Relaxed structures from a DFT study of Ti substituting for Al at the coincidence interface of Al3Sc(111) with O-terminated α-quartz SiO2(0001)

They can include metastable forms and reference structures, such as a clean host or a free molecule. Learned potentials proposed many of the starting structures, and made any amorphous part.

A periodic cell (Al59O48Sc20Si20Ti), relaxed in r2SCAN with the first 24 atoms held:
148
Lattice="8.6688 5.0049 0 -8.6688 5.0049 0 -0.9895 0.6145 26.0755" pbc="T T T"
Si -1.861 3.516 21.544
Si -6.321 6.066 21.567
Si 2.376 6.011 21.687
Si -1.43 8.113 21.749
O 2.099 2.583 21.96
O -2.145 4.993 22.058
O 1.904 7.372 22.425
O -1.345 9.436 22.685
O -1.459 2.54 22.798
O 2.559 5.065 23.048
O -6.461 5.19 22.994
O -0.917 7.055 22.97
Al 2.22 3.282 23.623
Al -2.137 5.674 23.707
Al 2.312 8.431 23.849
Sc 6.624 5.895 24.072
Al -0.446 3.307 24.202
Sc 0.767 5.935 24.161
Al -0.732 8.459 24.285
Al -3.807 3.241 24.42
Al 3.835 5.717 24.376
Sc -4.898 5.806 24.434
Al -7.719 5.936 24.428
Al -3.647 8.241 24.405
Sc -1.067 3.617 0.393
Al 3.331 6.049 0.427
Sc 1.826 8.505 0.444
Al 0.352 1.083 0.511
Al 1.848 3.614 0.5
Al 0.373 6.062 0.5
Al -1.103 8.59 0.479
Al -3.952 3.567 0.645
Al -5.405 6.034 0.581
Al 6.189 6.042 0.576
Al -2.528 6.09 0.621
Sc 4.686 3.525 0.655
Al -1.053 1.912 2.865
Sc 1.83 1.909 2.879
Al -5.413 4.39 2.905
Al -2.495 4.384 2.905
Al 0.374 4.407 2.868
Al 3.249 4.412 2.905
Al 6.162 4.407 2.938
Al -3.952 6.886 2.942
Sc -1.059 6.924 2.883
Al 1.825 6.903 2.877
Sc 4.708 6.885 2.917
Al 0.387 9.418 2.871
Al 0.389 2.754 5.238
Al -6.839 5.248 5.242
Al 0.397 7.758 5.23
Al 3.275 2.748 5.267
Al -2.501 2.751 5.266
Sc -3.947 5.233 5.277
Al 4.721 5.245 5.291
Al -1.057 5.261 5.257
Sc 1.835 5.265 5.27
Sc 7.609 5.255 5.251
Al -2.504 7.74 5.277
Al 3.289 7.744 5.277
Al 0.364 1.063 7.606
Sc -1.033 3.59 7.594
Al 1.835 3.615 7.626
Al -5.387 6.066 7.596
Al 0.394 6.086 7.617
Al 6.159 6.092 7.639
Al -1.054 8.579 7.573
Sc 1.838 8.573 7.609
Al -3.912 3.602 7.728
Sc 4.705 3.583 7.672
Al -2.537 6.022 7.698
Al 3.297 6.095 7.678
Sc 1.843 1.947 9.868
Al 6.312 4.467 9.926
Sc -1.022 6.957 9.912
Al 0.381 9.447 9.926
Al -1.058 1.944 9.951
Al -5.354 4.396 9.954
Al -3.942 6.785 9.964
Al 0.39 4.468 10.07
Al 1.812 6.864 10.135
Sc 4.708 6.905 10.087
Ti -2.408 4.373 10.178
Al 3.232 4.434 10.223
Al -7.103 5.438 12.085
Al -2.558 7.522 12.131
Al 5.156 4.907 12.249
Al 2.392 7.99 12.444
Al 2.236 3.006 12.463
Sc -4.213 4.834 12.563
Al -0.097 6.717 12.556
Sc -1.021 2.053 12.818
O 0.648 3.341 13.295
O -8.564 5.363 13.347
O -3.371 6.506 13.42
O 5.747 6.162 13.53
O -4.817 3.002 13.553
O 0.989 7.901 13.685
O 3.204 3.099 13.944
O -0.457 5.636 13.879
Si 0.142 4.317 14.497
Si 4.604 6.886 14.462
Si 0.328 9.195 14.47
Si -4.361 7.14 14.552
O 3.548 5.777 14.981
O -1.022 3.275 15.068
O -5.029 5.762 15.132
O -1.051 8.657 15.102
O -3.401 2.61 15.742
O 1.207 4.664 15.652
O -7.451 4.856 15.651
O -3.488 7.836 15.703
Si 2.545 5.384 16.198
Si -6.089 5.436 16.311
Si -2.081 8.314 16.3
Si -2.019 3.154 16.368
O -2.184 4.615 17.008
O 2.191 6.773 16.96
O 6.294 4.673 17.102
O -5.476 4.255 17.209
O 3.21 4.331 17.226
O -6.288 6.776 17.201
O -1.493 7.163 17.27
O -1.448 2.102 17.453
Si -1.681 5.757 18.049
Si 2.788 7.896 17.96
Si 2.8 3.047 18.127
Si 7 5.659 18.161
O -0.248 5.336 18.649
O 4.136 7.339 18.637
O -0.248 10.018 18.559
O 1.521 3.431 19.023
O -4.606 7.722 19.079
O 1.685 8.246 19.077
O -2.784 5.871 19.221
O 6.048 5.777 19.468
Si 0.584 9.238 19.706
Si 0.462 4.391 19.759
Si 4.855 6.76 19.957
Si -3.763 6.795 20.118
O -0.649 3.469 20.462
O -0.391 8.258 20.535
O -7.392 5.392 20.576
O -3.196 2.935 20.834
O 1.177 5.384 20.824
O 3.746 5.986 20.848
O -4.82 5.884 20.949
O -2.867 7.728 21.112

A periodic cell (Al59O48Sc20Si20Ti, net moment 0.9 μB), relaxed in r2SCAN with the first 24 atoms held:
148
Lattice="8.6688 5.0049 0 -8.6688 5.0049 0 -0.9895 0.6145 26.0755" pbc="T T T"
Si -1.861 3.516 21.544
Si -6.321 6.066 21.567
Si 2.376 6.011 21.687
Si -1.43 8.113 21.749
O 2.099 2.583 21.96
O -2.145 4.993 22.058
O 1.904 7.372 22.425
O -1.345 9.436 22.685
O -1.459 2.54 22.798
O 2.559 5.065 23.048
O -6.461 5.19 22.994
O -0.917 7.055 22.97
Al 2.22 3.282 23.623
Al -2.137 5.674 23.707
Al 2.312 8.431 23.849
Sc 6.624 5.895 24.072
Al -0.446 3.307 24.202
Sc 0.767 5.935 24.161
Al -0.732 8.459 24.285
Al -3.807 3.241 24.42
Al 3.835 5.717 24.376
Sc -4.898 5.806 24.434
Al -7.719 5.936 24.428
Al -3.647 8.241 24.405
Sc -1.081 3.597 0.393
Al 3.315 6.029 0.428
Sc 1.813 8.486 0.441
Al 0.34 1.064 0.51
Al 1.833 3.592 0.499
Al 0.36 6.042 0.501
Al -1.115 8.571 0.479
Al -3.969 3.543 0.637
Al -5.416 6.01 0.587
Al 6.176 6.023 0.575
Al -2.54 6.071 0.62
Sc 4.67 3.504 0.651
Al -1.079 1.879 2.867
Sc 1.804 1.874 2.882
Al -2.519 4.348 2.9
Al -5.438 4.353 2.899
Al 0.346 4.37 2.861
Al 3.221 4.381 2.898
Al 6.141 4.375 2.932
Al -3.973 6.855 2.94
Sc -1.08 6.892 2.884
Al 1.8 6.869 2.873
Sc 4.685 6.85 2.911
Al 0.36 9.385 2.868
Al 0.347 2.702 5.247
Al -6.875 5.19 5.241
Al -1.088 5.195 5.241
Al 0.355 7.706 5.243
Al -2.534 2.689 5.264
Al 3.236 2.694 5.253
Sc -3.978 5.18 5.263
Sc 1.796 5.208 5.256
Al 4.689 5.205 5.28
Sc 7.579 5.205 5.251
Al -2.524 7.693 5.274
Al 3.247 7.691 5.269
Al 0.315 1.002 7.606
Al -3.986 3.516 7.642
Sc -1.101 3.54 7.61
Sc 4.641 3.498 7.612
Al 1.775 3.559 7.631
Al -5.443 6.004 7.588
Al -2.571 6.001 7.619
Al 0.336 6.033 7.598
Sc 1.796 8.502 7.617
Al 3.244 6.018 7.659
Al 6.107 5.996 7.685
Al -1.123 8.561 7.656
Al -1.137 1.768 9.931
Sc 1.768 1.88 9.873
Sc -1.071 6.787 9.92
Al -5.483 4.366 9.953
Al -3.972 6.793 9.956
Sc 4.627 6.931 10.04
Al 0.274 9.35 9.988
Al 0.342 4.343 10.067
Ti 6.076 4.33 10.074
Al -2.467 4.291 10.181
Al 3.241 4.358 10.156
Al 1.745 6.77 10.177
Al -7.03 5.373 12.088
Al -2.467 7.622 12.096
Al 5.319 5.185 12.265
Al 2.232 2.98 12.411
Al 2.509 7.94 12.441
Sc -4.169 4.898 12.455
Al -0.023 6.695 12.549
Sc -0.864 1.944 12.779
O 0.69 3.306 13.323
O -3.346 6.608 13.338
O -8.454 5.316 13.388
O -4.696 3.079 13.559
O 5.862 6.245 13.652
O 1.086 7.856 13.698
O 3.306 3.222 13.809
O -0.439 5.602 13.85
Si 0.187 4.313 14.506
Si 4.68 6.979 14.523
Si -4.33 7.225 14.487
Si 0.428 9.142 14.5
O 3.621 5.853 14.997
O -0.947 3.292 15.143
O -5.022 5.872 15.096
O -0.968 8.615 15.103
O 1.28 4.716 15.617
O -3.446 7.917 15.635
O -7.372 4.822 15.683
O -3.368 2.701 15.815
Si 2.595 5.451 16.194
Si -6.031 5.49 16.307
Si -2.049 8.37 16.28
Si -1.967 3.219 16.418
O 2.225 6.85 16.932
O -2.143 4.698 17.007
O 6.343 4.769 17.019
O -5.396 4.332 17.225
O 3.238 4.394 17.237
O -6.269 6.834 17.181
O -1.521 7.248 17.314
O -1.43 2.179 17.531
Si 2.82 7.965 17.948
Si 2.807 3.101 18.123
Si -1.675 5.826 18.071
Si 7.005 5.701 18.158
O 4.141 7.375 18.643
O -0.259 10.038 18.566
O -0.244 5.403 18.672
O 1.512 3.477 18.998
O 1.692 8.297 19.045
O -4.614 7.757 19.089
O -2.792 5.9 19.229
O 6.02 5.762 19.444
Si 0.577 9.253 19.704
Si 0.452 4.418 19.758
Si 4.848 6.762 19.952
Si -3.774 6.82 20.122
O -0.657 3.483 20.448
O -0.389 8.258 20.531
O -7.403 5.401 20.584
O -3.192 2.921 20.84
O 1.168 5.386 20.84
O 3.735 5.985 20.832
O -4.825 5.891 20.939
O -2.873 7.742 21.12

A periodic cell (Al59O48Sc20Si20Ti, net moment 2.3 μB), relaxed in r2SCAN with the first 24 atoms held:
148
Lattice="8.6688 5.0049 0 -8.6688 5.0049 0 -0.9895 0.6145 26.0755" pbc="T T T"
Si -1.861 3.516 21.544
Si -6.321 6.066 21.567
Si 2.376 6.011 21.687
Si -1.43 8.113 21.749
O 2.099 2.583 21.96
O -2.145 4.993 22.058
O 1.904 7.372 22.425
O -1.345 9.436 22.685
O -1.459 2.54 22.798
O 2.559 5.065 23.048
O -6.461 5.19 22.994
O -0.917 7.055 22.97
Al 2.22 3.282 23.623
Al -2.137 5.674 23.707
Al 2.312 8.431 23.849
Sc 6.624 5.895 24.072
Al -0.446 3.307 24.202
Sc 0.767 5.935 24.161
Al -0.732 8.459 24.285
Al -3.807 3.241 24.42
Al 3.835 5.717 24.376
Sc -4.898 5.806 24.434
Al -7.719 5.936 24.428
Al -3.647 8.241 24.405
Sc -1.082 3.584 0.399
Al 3.314 6.016 0.431
Sc 1.81 8.475 0.444
Al 0.337 1.052 0.513
Al 1.832 3.579 0.5
Al 0.356 6.03 0.498
Al -1.119 8.559 0.481
Al -3.971 3.53 0.637
Al -5.419 5.998 0.588
Al 6.171 6.013 0.576
Al -2.541 6.059 0.621
Sc 4.667 3.49 0.651
Al -1.082 1.855 2.871
Sc 1.801 1.852 2.882
Al -5.441 4.333 2.902
Al -2.521 4.326 2.901
Al 0.347 4.349 2.865
Al 6.135 4.35 2.937
Al 3.224 4.355 2.905
Al -3.976 6.835 2.941
Al 1.797 6.845 2.877
Sc 4.679 6.829 2.916
Sc -1.082 6.865 2.883
Al 0.356 9.361 2.875
Al 0.345 2.671 5.245
Al -6.879 5.164 5.242
Al -1.093 5.172 5.25
Al 0.354 7.676 5.245
Al -2.537 2.663 5.264
Al 3.239 2.666 5.261
Sc -3.982 5.149 5.264
Sc 1.797 5.176 5.263
Al 4.682 5.169 5.293
Sc 7.568 5.173 5.259
Al -2.538 7.662 5.272
Al 3.244 7.659 5.281
Al 0.309 0.965 7.599
Sc -1.1 3.499 7.604
Al 1.784 3.516 7.615
Al -5.435 5.969 7.575
Al -2.571 5.964 7.623
Al 0.342 5.984 7.612
Al -1.113 8.496 7.611
Sc 1.779 8.47 7.626
Al -3.991 3.47 7.659
Sc 4.666 3.469 7.653
Al 3.241 5.984 7.684
Al 6.098 5.979 7.667
Sc 1.789 1.826 9.84
Al -1.108 1.794 9.937
Al -5.473 4.292 9.941
Sc -1.096 6.793 9.913
Al 0.353 4.311 10.05
Al -3.989 6.768 9.979
Al 0.3 9.322 9.986
Al 6.119 4.361 10.146
Sc 4.656 6.834 10.099
Al -2.45 4.242 10.15
Al 3.242 4.318 10.166
Al 1.754 6.731 10.21
Al -7.01 5.368 12.08
Al -2.479 7.604 12.148
Al 2.24 2.983 12.344
Sc -4.159 4.899 12.389
Al -0.004 6.718 12.534
Al 2.517 7.939 12.47
Ti 4.662 4.846 12.645
Sc -0.929 1.877 12.767
O 0.74 3.21 13.352
O -8.458 5.286 13.355
O -3.293 6.475 13.408
O -4.684 3.139 13.578
O 5.892 6.317 13.593
O 3.484 3.295 13.669
O 1.104 7.855 13.731
O -0.383 5.552 13.776
Si 0.241 4.285 14.472
Si 4.756 7.049 14.498
Si -4.279 7.21 14.467
Si 0.422 9.146 14.5
O 3.728 5.836 14.919
O -5.143 5.987 15.084
O -0.967 8.605 15.105
O -0.893 3.327 15.187
O 1.375 4.73 15.531
O -3.445 7.93 15.634
O -7.426 4.863 15.699
O -3.337 2.741 15.822
Si 2.672 5.465 16.133
Si -6.091 5.547 16.317
Si -2.048 8.397 16.282
Si -1.937 3.261 16.434
O 2.317 6.883 16.839
O -2.138 4.742 17.01
O 6.349 4.815 16.988
O -5.407 4.384 17.197
O 3.271 4.413 17.21
O -6.319 6.871 17.219
O -1.535 7.293 17.342
O -1.427 2.218 17.556
Si 2.826 8.001 17.904
Si 2.808 3.144 18.125
Si -1.682 5.863 18.084
Si 6.995 5.731 18.153
O 4.132 7.434 18.644
O -0.28 10.06 18.578
O -0.253 5.445 18.688
O 1.524 3.553 18.994
O 1.648 8.291 18.963
O -4.618 7.786 19.091
O -2.807 5.917 19.231
O 5.986 5.774 19.419
Si 0.571 9.25 19.687
Si 0.439 4.45 19.767
Si 4.831 6.784 19.94
Si -3.783 6.842 20.125
O -0.663 3.491 20.437
O -0.386 8.257 20.529
O -7.377 5.378 20.568
O -3.195 2.919 20.847
O 3.714 5.992 20.803
O 1.143 5.4 20.868
O -4.823 5.904 20.941
O -2.876 7.757 21.12

A periodic cell (Al59O48Sc20Si20Ti, net moment 1.5 μB), relaxed in r2SCAN with the first 24 atoms held:
148
Lattice="8.6688 5.0049 0 -8.6688 5.0049 0 -0.9895 0.6145 26.0755" pbc="T T T"
Si -1.861 3.516 21.544
Si -6.321 6.066 21.567
Si 2.376 6.011 21.687
Si -1.43 8.113 21.749
O 2.099 2.583 21.96
O -2.145 4.993 22.058
O 1.904 7.372 22.425
O -1.345 9.436 22.685
O -1.459 2.54 22.798
O 2.559 5.065 23.048
O -6.461 5.19 22.994
O -0.917 7.055 22.97
Al 2.22 3.282 23.623
Al -2.137 5.674 23.707
Al 2.312 8.431 23.849
Sc 6.624 5.895 24.072
Al -0.446 3.307 24.202
Sc 0.767 5.935 24.161
Al -0.732 8.459 24.285
Al -3.807 3.241 24.42
Al 3.835 5.717 24.376
Sc -4.898 5.806 24.434
Al -7.719 5.936 24.428
Al -3.647 8.241 24.405
Sc -1.072 3.618 0.393
Al 3.325 6.051 0.428
Sc 1.821 8.509 0.444
Al 0.35 1.089 0.513
Al 1.844 3.616 0.5
Al 0.371 6.065 0.499
Al -1.106 8.593 0.479
Al -3.958 3.567 0.643
Al -5.41 6.037 0.581
Al 6.185 6.045 0.578
Al -2.532 6.094 0.62
Sc 4.683 3.527 0.657
Al -1.059 1.922 2.868
Sc 1.824 1.92 2.888
Al -5.421 4.396 2.904
Al -2.498 4.388 2.903
Al 0.364 4.412 2.866
Al 3.241 4.422 2.901
Al 6.159 4.417 2.937
Al -3.957 6.892 2.943
Sc -1.063 6.929 2.879
Al 1.817 6.906 2.871
Sc 4.7 6.892 2.92
Al 0.378 9.428 2.87
Al -6.85 5.255 5.238
Al 0.385 7.763 5.23
Al -2.496 2.76 5.261
Al 0.38 2.766 5.259
Al 3.26 2.759 5.271
Sc -3.957 5.236 5.269
Al -1.064 5.255 5.253
Sc 1.823 5.267 5.263
Al 4.714 5.262 5.29
Sc 7.609 5.271 5.253
Al 3.274 7.744 5.276
Al -2.506 7.75 5.264
Al 0.359 1.093 7.621
Al -3.957 3.584 7.649
Sc -1.068 3.608 7.634
Sc 4.722 3.584 7.619
Al -5.407 6.085 7.586
Al -2.537 6.066 7.629
Al 0.372 6.093 7.618
Al 6.154 6.105 7.636
Al -1.059 8.601 7.588
Sc 1.816 8.59 7.587
Al 1.84 3.654 7.689
Al 3.26 6.064 7.738
Sc 1.832 1.945 9.926
Al -5.448 4.414 9.931
Al 6.258 4.493 9.933
Al -3.978 6.849 9.933
Sc -1.068 6.913 9.916
Al -1.044 1.915 10.006
Sc 4.724 7 10.047
Al 0.372 9.414 9.957
Al 0.459 4.469 10.092
Al 1.796 6.844 10.06
Al -2.404 4.377 10.201
Ti 3.35 4.42 10.259
Al -7.06 5.425 12.116
Al -2.646 7.689 12.091
Al 5.018 5.057 12.271
Al 2.438 7.951 12.389
Al 2.276 3.111 12.516
Sc -4.238 4.905 12.459
Al -0.169 6.727 12.567
Sc -0.913 1.946 12.881
O 0.621 3.349 13.302
O -3.439 6.593 13.337
O -8.5 5.3 13.404
O -4.765 3.053 13.507
O 5.784 6.228 13.54
O 1.03 7.819 13.658
O -0.572 5.613 13.854
O 3.117 3.049 14.089
Si 0.106 4.336 14.492
Si 4.623 6.947 14.46
Si 0.416 9.111 14.497
Si -4.362 7.131 14.573
O 3.569 5.825 14.962
O -1.005 3.268 15.11
O -0.962 8.597 15.14
O -4.918 5.711 15.17
O 1.19 4.758 15.601
O -7.334 4.759 15.656
O -3.43 7.83 15.677
O -3.408 2.655 15.757
Si 2.551 5.415 16.166
Si -6.007 5.408 16.328
Si -2.042 8.308 16.308
Si -2.02 3.17 16.395
O 2.213 6.803 16.943
O -2.177 4.636 17.021
O 6.322 4.688 17.073
O 3.191 4.335 17.185
O -6.262 6.77 17.171
O -5.412 4.271 17.29
O -1.485 7.18 17.319
O -1.466 2.116 17.488
Si 2.808 7.892 17.979
Si 2.806 3.049 18.1
Si -1.673 5.764 18.073
Si 7.006 5.654 18.165
O 4.139 7.29 18.648
O -0.238 10.014 18.554
O -0.238 5.331 18.655
O 1.527 3.421 19.006
O -4.596 7.731 19.056
O 1.69 8.231 19.086
O -2.778 5.87 19.241
O 6.055 5.743 19.477
Si 0.589 9.232 19.706
Si 0.473 4.378 19.757
Si 4.867 6.733 19.968
Si -3.765 6.808 20.113
O -0.64 3.466 20.468
O -0.391 8.255 20.534
O -7.39 5.386 20.577
O -3.185 2.925 20.824
O 1.191 5.376 20.815
O -4.823 5.896 20.94
O 3.76 5.975 20.872
O -2.871 7.738 21.112

A periodic cell (Al59O48Sc20Si20Ti, net moment 1.3 μB), relaxed in r2SCAN with the first 24 atoms held:
148
Lattice="8.6688 5.0049 0 -8.6688 5.0049 0 -0.9895 0.6145 26.0755" pbc="T T T"
Si -1.861 3.516 21.544
Si -6.321 6.066 21.567
Si 2.376 6.011 21.687
Si -1.43 8.113 21.749
O 2.099 2.583 21.96
O -2.145 4.993 22.058
O 1.904 7.372 22.425
O -1.345 9.436 22.685
O -1.459 2.54 22.798
O 2.559 5.065 23.048
O -6.461 5.19 22.994
O -0.917 7.055 22.97
Al 2.22 3.282 23.623
Al -2.137 5.674 23.707
Al 2.312 8.431 23.849
Sc 6.624 5.895 24.072
Al -0.446 3.307 24.202
Sc 0.767 5.935 24.161
Al -0.732 8.459 24.285
Al -3.807 3.241 24.42
Al 3.835 5.717 24.376
Sc -4.898 5.806 24.434
Al -7.719 5.936 24.428
Al -3.647 8.241 24.405
Sc -1.08 3.615 0.391
Al 3.318 6.048 0.424
Sc 1.813 8.505 0.443
Al 0.341 1.084 0.509
Al 1.834 3.612 0.498
Al 0.359 6.06 0.496
Al -1.116 8.589 0.478
Al -3.967 3.562 0.639
Al -5.417 6.033 0.58
Al 6.176 6.042 0.574
Al -2.541 6.089 0.621
Sc 4.672 3.522 0.651
Al -1.078 1.913 2.859
Sc 1.806 1.908 2.879
Al -5.436 4.389 2.902
Al -2.516 4.381 2.902
Al 0.346 4.404 2.86
Al 3.224 4.411 2.896
Al 6.141 4.405 2.929
Al -3.974 6.886 2.938
Sc -1.079 6.922 2.878
Al 1.801 6.9 2.867
Sc 4.683 6.882 2.91
Al 0.363 9.416 2.868
Al 0.347 2.754 5.24
Al -6.875 5.244 5.236
Al -1.089 5.249 5.248
Sc 7.578 5.253 5.24
Al 0.362 7.754 5.23
Al -2.525 2.745 5.254
Al 3.24 2.747 5.255
Sc -3.977 5.231 5.274
Al 4.688 5.246 5.279
Sc 1.797 5.26 5.253
Al -2.534 7.74 5.264
Al 3.248 7.74 5.265
Al 0.313 1.061 7.592
Al -3.987 3.564 7.649
Sc -1.095 3.604 7.617
Al 1.784 3.61 7.595
Sc 4.672 3.567 7.633
Al -5.434 6.068 7.59
Al -2.576 6.056 7.64
Al 0.35 6.081 7.626
Al 6.117 6.085 7.62
Al -1.096 8.58 7.58
Sc 1.791 8.572 7.6
Al 3.235 6.075 7.665
Sc 1.769 1.938 9.845
Al -1.099 1.906 9.937
Al -5.483 4.401 9.938
Al 6.239 4.479 9.925
Sc -1.127 6.904 9.926
Al -4.047 6.887 10.028
Sc 4.673 6.944 10.013
Al 0.327 9.414 9.971
Al 0.374 4.431 10.1
Al 3.216 4.456 10.11
Al 1.74 6.87 10.147
Al -2.469 4.351 10.19
Al -7.04 5.501 12.128
Al 5.021 4.991 12.214
Al -2.597 7.66 12.158
Al 2.427 8.025 12.42
Ti 2.366 3.106 12.465
Sc -4.249 4.977 12.472
Al -0.12 6.764 12.556
Sc -0.899 1.989 12.785
O 0.605 3.367 13.287
O -8.532 5.334 13.384
O -3.334 6.563 13.438
O -4.766 3.089 13.503
O 5.752 6.236 13.468
O 1.024 7.883 13.667
O -0.514 5.652 13.846
O 3.242 3.082 14.155
Si 4.632 6.962 14.426
Si 0.116 4.357 14.491
Si 0.385 9.165 14.494
Si -4.288 7.097 14.648
O 3.571 5.85 14.944
O -0.996 3.31 15.121
O -0.983 8.623 15.142
O -4.924 5.689 15.18
O 1.221 4.742 15.592
O -3.389 2.66 15.729
O -7.369 4.814 15.656
O -3.393 7.75 15.803
Si 2.57 5.422 16.157
Si -6.026 5.42 16.333
Si -2.02 3.197 16.39
Si -2.003 8.309 16.356
O 2.211 6.802 16.938
O -2.188 4.665 17.019
O 6.334 4.697 17.093
O 3.211 4.352 17.188
O -6.25 6.79 17.17
O -5.445 4.275 17.293
O -1.396 7.201 17.361
O -1.474 2.142 17.489
Si 2.795 7.891 17.979
Si 2.826 3.064 18.099
Si -1.65 5.773 18.081
Si 7.012 5.682 18.172
O 4.132 7.302 18.648
O -0.23 10.043 18.561
O -0.227 5.301 18.653
O 1.551 3.419 19.018
O -4.577 7.742 19.054
O 1.674 8.224 19.086
O -2.758 5.887 19.247
O 6.059 5.764 19.483
Si 0.584 9.236 19.705
Si 0.483 4.364 19.765
Si 4.862 6.746 19.968
Si -3.759 6.814 20.114
O -0.634 3.454 20.475
O -0.403 8.26 20.527
O -7.39 5.379 20.584
O -3.191 2.936 20.826
O 1.188 5.373 20.822
O -4.825 5.9 20.932
O 3.758 5.98 20.869
O -2.876 7.74 21.126

A periodic cell (Al59O48Sc20Si20Ti, net moment 1.6 μB), relaxed in r2SCAN with the first 24 atoms held:
148
Lattice="8.6688 5.0049 0 -8.6688 5.0049 0 -0.9895 0.6145 26.0755" pbc="T T T"
Si -1.861 3.516 21.544
Si -6.321 6.066 21.567
Si 2.376 6.011 21.687
Si -1.43 8.113 21.749
O 2.099 2.583 21.96
O -2.145 4.993 22.058
O 1.904 7.372 22.425
O -1.345 9.436 22.685
O -1.459 2.54 22.798
O 2.559 5.065 23.048
O -6.461 5.19 22.994
O -0.917 7.055 22.97
Al 2.22 3.282 23.623
Al -2.137 5.674 23.707
Al 2.312 8.431 23.849
Sc 6.624 5.895 24.072
Al -0.446 3.307 24.202
Sc 0.767 5.935 24.161
Al -0.732 8.459 24.285
Al -3.807 3.241 24.42
Al 3.835 5.717 24.376
Sc -4.898 5.806 24.434
Al -7.719 5.936 24.428
Al -3.647 8.241 24.405
Sc -1.088 3.608 0.39
Al 3.309 6.04 0.426
Sc 1.804 8.497 0.445
Al 0.334 1.075 0.511
Al 1.825 3.604 0.503
Al 0.351 6.053 0.496
Al -1.123 8.583 0.48
Sc 4.662 3.513 0.65
Al -3.976 3.553 0.638
Al -5.426 6.022 0.586
Al 6.168 6.034 0.578
Al -2.551 6.08 0.623
Al -1.092 1.9 2.862
Sc 1.795 1.892 2.889
Al -5.451 4.374 2.905
Al -2.533 4.367 2.902
Al 0.333 4.388 2.861
Al 3.211 4.396 2.901
Al 6.124 4.392 2.932
Al -3.987 6.873 2.942
Sc -1.095 6.908 2.88
Al 1.787 6.884 2.873
Sc 4.668 6.87 2.912
Al 0.345 9.405 2.87
Al 0.332 2.735 5.24
Al -1.112 5.228 5.242
Sc 7.558 5.244 5.249
Al 0.34 7.737 5.223
Al -2.557 2.728 5.256
Al 3.217 2.72 5.276
Al -6.889 5.231 5.254
Sc -4.001 5.21 5.276
Sc 1.779 5.234 5.262
Al 4.667 5.222 5.278
Al -2.559 7.725 5.268
Al 3.233 7.717 5.277
Al 0.297 1.045 7.614
Sc -1.123 3.566 7.59
Al 1.764 3.58 7.615
Al -2.597 6.041 7.627
Al 0.317 6.05 7.619
Al 6.082 6.071 7.626
Sc 1.748 8.536 7.588
Al -1.13 8.555 7.569
Al -4.038 3.573 7.716
Sc 4.635 3.558 7.656
Al -5.45 6.013 7.666
Al 3.215 6.064 7.665
Sc 1.744 1.985 9.911
Al 6.232 4.43 9.909
Sc -1.137 6.879 9.904
Al 0.301 9.414 9.939
Al -1.12 1.885 9.979
Al 0.301 4.419 10.04
Al -4.026 6.752 9.996
Sc 4.656 6.877 10.045
Al -2.54 4.328 10.082
Al 1.719 6.829 10.111
Ti -5.58 4.34 10.164
Al 3.191 4.416 10.21
Al -7.049 5.45 12.062
Al -2.554 7.691 12.125
Al 5.164 5.075 12.247
Al 2.602 7.899 12.403
Al 2.216 3.067 12.461
Sc -3.994 4.794 12.512
Al -0.078 6.772 12.534
Sc -0.851 1.999 12.814
O 0.64 3.434 13.293
O -3.374 6.58 13.343
O -8.413 5.329 13.374
O -4.699 3.076 13.632
O 5.877 6.253 13.569
O 1.127 7.897 13.612
O -0.496 5.703 13.867
O 3.169 3.073 13.952
Si 0.145 4.407 14.503
Si 4.715 6.93 14.513
Si -4.329 7.173 14.522
Si 0.466 9.143 14.48
O 3.657 5.799 14.986
O -0.959 3.346 15.134
O -0.912 8.608 15.108
O -4.92 5.788 15.168
O 1.256 4.782 15.6
O -3.418 7.917 15.618
O -7.312 4.801 15.654
O -3.33 2.624 15.823
Si 2.607 5.445 16.178
Si -5.992 5.461 16.332
Si -2.02 8.355 16.264
Si -1.955 3.2 16.427
O 2.258 6.853 16.91
O -2.167 4.664 17.039
O 6.372 4.749 17.017
O 3.22 4.376 17.224
O -6.262 6.818 17.176
O -5.394 4.323 17.294
O -1.506 7.219 17.292
O -1.381 2.157 17.52
Si 2.831 7.935 17.969
Si 2.804 3.087 18.118
Si -1.674 5.811 18.072
Si 7.035 5.683 18.154
O 4.154 7.33 18.646
O -0.23 10.01 18.557
O -0.239 5.387 18.665
O 1.512 3.459 19
O -4.612 7.757 19.084
O 1.698 8.242 19.072
O -2.78 5.911 19.237
O 6.052 5.753 19.445
Si 0.593 9.228 19.707
Si 0.457 4.409 19.756
Si 4.867 6.738 19.959
Si -3.772 6.826 20.123
O -0.653 3.482 20.452
O -0.39 8.25 20.532
O -7.39 5.383 20.58
O -3.186 2.913 20.837
O 1.176 5.384 20.831
O 3.748 5.974 20.847
O -4.822 5.896 20.942
O -2.877 7.75 21.124
